Relaxed structures from a DFT study of the asymmetric 33.6° grain boundary (-2 -13 5)/(-3 -3 2) (Σ33) in fcc Ir

They can include metastable forms and reference structures, such as a clean host or a free molecule. Learned potentials proposed many of the starting structures, and made any amorphous part.

A form of the boundary (Ir226), relaxed in r2SCAN:
226
Lattice="8.1564 0 0.0069 0 12.7524 -0.0052 0.6207 0.3095 31.6589" pbc="T T T"
Ir 1.583 4.639 0.073
Ir 4.759 1.147 0.173
Ir 7.933 10.444 0.357
Ir 2.944 6.962 0.5
Ir 6.104 3.463 0.609
Ir 1.137 0.008 0.754
Ir 4.313 9.277 0.874
Ir 7.472 5.796 1.04
Ir 2.478 2.308 1.184
Ir 5.656 11.579 1.302
Ir 0.683 8.107 1.417
Ir 3.849 4.64 1.565
Ir 7.008 1.145 1.702
Ir 2.028 10.426 1.861
Ir 5.219 6.953 1.952
Ir 0.226 3.466 2.086
Ir 3.398 12.75 2.278
Ir 6.574 9.263 2.387
Ir 1.577 5.789 2.534
Ir 4.744 2.301 2.638
Ir 7.946 11.608 2.815
Ir 2.963 8.123 2.939
Ir 6.12 4.641 3.053
Ir 1.118 1.157 3.242
Ir 4.305 10.437 3.36
Ir 7.505 6.955 3.477
Ir 2.508 3.478 3.609
Ir 5.677 12.704 3.736
Ir 0.665 9.268 3.895
Ir 3.88 5.833 4
Ir 7.026 2.309 4.133
Ir 2.027 11.587 4.336
Ir 5.246 8.07 4.416
Ir 0.19 4.623 4.578
Ir 3.32 1.13 4.764
Ir 6.606 10.444 4.849
Ir 1.566 6.977 5.013
Ir 4.755 3.503 5.067
Ir 2.93 9.23 5.377
Ir 7.954 12.746 5.412
Ir 1.082 2.325 5.639
Ir 6.172 5.821 5.568
Ir 4.264 11.62 5.844
Ir 2.503 4.737 5.913
Ir 5.564 1.235 5.953
Ir 7.49 8.123 6.041
Ir 0.746 10.366 6.263
Ir 3.838 7.001 6.603
Ir 6.95 3.473 6.657
Ir 5.197 9.268 6.663
Ir 0.356 5.717 6.982
Ir 4.717 4.584 7.386
Ir 2.599 2.925 7.599
Ir 3.725 0.667 7.797
Ir 1.049 0.803 7.793
Ir 6.615 0.73 8.008
Ir 2.384 11.179 8.163
Ir 5.137 11.249 8.309
Ir 7.788 11.178 8.356
Ir 3.618 8.813 8.641
Ir 0.995 8.913 8.584
Ir 6.547 8.779 8.692
Ir 2.312 6.522 8.891
Ir 5.058 6.57 9.063
Ir 7.761 6.532 9.168
Ir 6.47 4.149 9.348
Ir 0.988 4.223 9.339
Ir 3.671 4.198 9.608
Ir 2.376 1.865 9.938
Ir 5.11 1.873 9.889
Ir 7.828 1.92 9.9
Ir 1.029 12.327 10.311
Ir 3.726 12.317 10.313
Ir 6.428 12.323 10.365
Ir 2.36 9.997 10.674
Ir 5.085 9.997 10.693
Ir 7.803 10.004 10.722
Ir 1.006 7.681 11.099
Ir 3.713 7.686 11.09
Ir 6.408 7.677 11.136
Ir 2.337 5.375 11.498
Ir 5.09 5.369 11.529
Ir 7.79 5.354 11.505
Ir 1.013 3.055 11.946
Ir 6.452 3.052 11.9
Ir 3.735 3.041 11.969
Ir 7.818 0.731 12.346
Ir 2.365 0.717 12.374
Ir 5.08 0.737 12.373
Ir 3.715 11.15 12.743
Ir 6.449 11.14 12.766
Ir 1.006 11.158 12.772
Ir 2.359 8.848 13.137
Ir 5.064 8.838 13.178
Ir 7.804 8.83 13.154
Ir 3.709 6.517 13.548
Ir 0.991 6.521 13.565
Ir 6.448 6.527 13.591
Ir 2.369 4.22 13.991
Ir 5.09 4.212 13.988
Ir 7.802 4.208 13.978
Ir 1.009 1.9 14.402
Ir 3.725 1.889 14.418
Ir 6.446 1.901 14.384
Ir 2.367 12.317 14.822
Ir 5.082 12.326 14.789
Ir 7.799 12.327 14.799
Ir 1.004 10.003 15.207
Ir 3.719 10 15.214
Ir 6.439 9.99 15.208
Ir 2.36 7.686 15.606
Ir 5.076 7.675 15.616
Ir 7.799 7.68 15.642
Ir 1.005 5.369 16.016
Ir 3.727 5.374 16.043
Ir 6.444 5.363 16.053
Ir 5.085 3.048 16.445
Ir 7.8 3.046 16.451
Ir 2.365 3.059 16.451
Ir 6.437 0.732 16.836
Ir 1.004 0.722 16.859
Ir 3.722 0.723 16.869
Ir 5.079 11.16 17.241
Ir 2.358 11.148 17.275
Ir 7.795 11.149 17.256
Ir 1.002 8.841 17.68
Ir 3.714 8.837 17.671
Ir 6.435 8.829 17.668
Ir 2.356 6.522 18.067
Ir 5.095 6.532 18.11
Ir 7.812 6.527 18.093
Ir 1 4.219 18.504
Ir 3.74 4.21 18.48
Ir 6.445 4.201 18.521
Ir 2.355 1.908 18.893
Ir 5.089 1.899 18.915
Ir 7.798 1.891 18.886
Ir 0.986 12.318 19.312
Ir 3.724 12.312 19.285
Ir 6.439 12.332 19.284
Ir 5.068 10.008 19.689
Ir 7.791 9.994 19.713
Ir 2.352 9.997 19.758
Ir 3.714 7.68 20.13
Ir 1.014 7.695 20.153
Ir 6.467 7.674 20.16
Ir 2.395 5.372 20.522
Ir 5.091 5.363 20.568
Ir 7.798 5.368 20.559
Ir 1.001 3.045 20.937
Ir 3.719 3.052 20.965
Ir 6.444 3.052 20.985
Ir 2.376 0.726 21.294
Ir 5.078 0.732 21.345
Ir 7.775 0.722 21.347
Ir 6.428 11.183 21.721
Ir 0.976 11.129 21.758
Ir 3.694 11.175 21.769
Ir 5.133 8.851 22.05
Ir 7.816 8.826 22.319
Ir 2.334 8.9 22.31
Ir 1.043 6.517 22.49
Ir 3.746 6.478 22.595
Ir 6.492 6.527 22.767
Ir 5.186 4.236 23.017
Ir 2.257 4.27 22.967
Ir 7.809 4.135 23.075
Ir 3.667 1.8 23.35
Ir 1.016 1.871 23.303
Ir 6.42 1.87 23.496
Ir 2.189 12.318 23.65
Ir 7.755 12.246 23.866
Ir 5.079 12.382 23.861
Ir 6.204 10.124 24.059
Ir 4.087 8.465 24.273
Ir 8.447 7.332 24.676
Ir 3.607 3.781 24.995
Ir 1.853 9.576 25.001
Ir 4.966 6.048 25.056
Ir 8.058 2.682 25.395
Ir 1.314 4.926 25.617
Ir 6.301 8.312 25.745
Ir 3.24 11.814 25.705
Ir 4.54 1.429 25.814
Ir 7.722 10.724 26.019
Ir 2.632 7.228 26.091
Ir 0.85 0.303 26.246
Ir 5.873 3.818 26.282
Ir 7.237 6.071 26.646
Ir 4.049 9.546 26.591
Ir 2.197 2.605 26.81
Ir 5.484 11.919 26.895
Ir 8.614 8.426 27.081
Ir 3.558 4.979 27.242
Ir 6.777 1.462 27.323
Ir 1.778 10.74 27.525
Ir 4.923 7.216 27.658
Ir 8.139 3.781 27.763
Ir 3.127 0.345 27.922
Ir 6.296 9.571 28.049
Ir 1.299 6.094 28.181
Ir 4.499 2.612 28.299
Ir 7.686 11.892 28.417
Ir 2.684 8.408 28.606
Ir 5.841 4.926 28.719
Ir 0.858 1.441 28.843
Ir 4.06 10.748 29.021
Ir 7.227 7.26 29.124
Ir 2.23 3.786 29.271
Ir 5.406 0.299 29.381
Ir 8.578 9.583 29.572
Ir 3.585 6.096 29.706
Ir 6.776 2.623 29.798
Ir 1.795 11.904 29.957
Ir 4.954 8.409 30.094
Ir 8.121 4.942 30.241
Ir 3.148 1.47 30.356
Ir 6.326 10.741 30.474
Ir 1.332 7.253 30.619
Ir 4.491 3.772 30.785
Ir 7.667 13.041 30.904
Ir 2.7 9.586 31.049
Ir 5.86 6.087 31.159
Ir 0.871 2.605 31.302
Ir 4.045 11.902 31.486
Ir 7.221 8.41 31.585
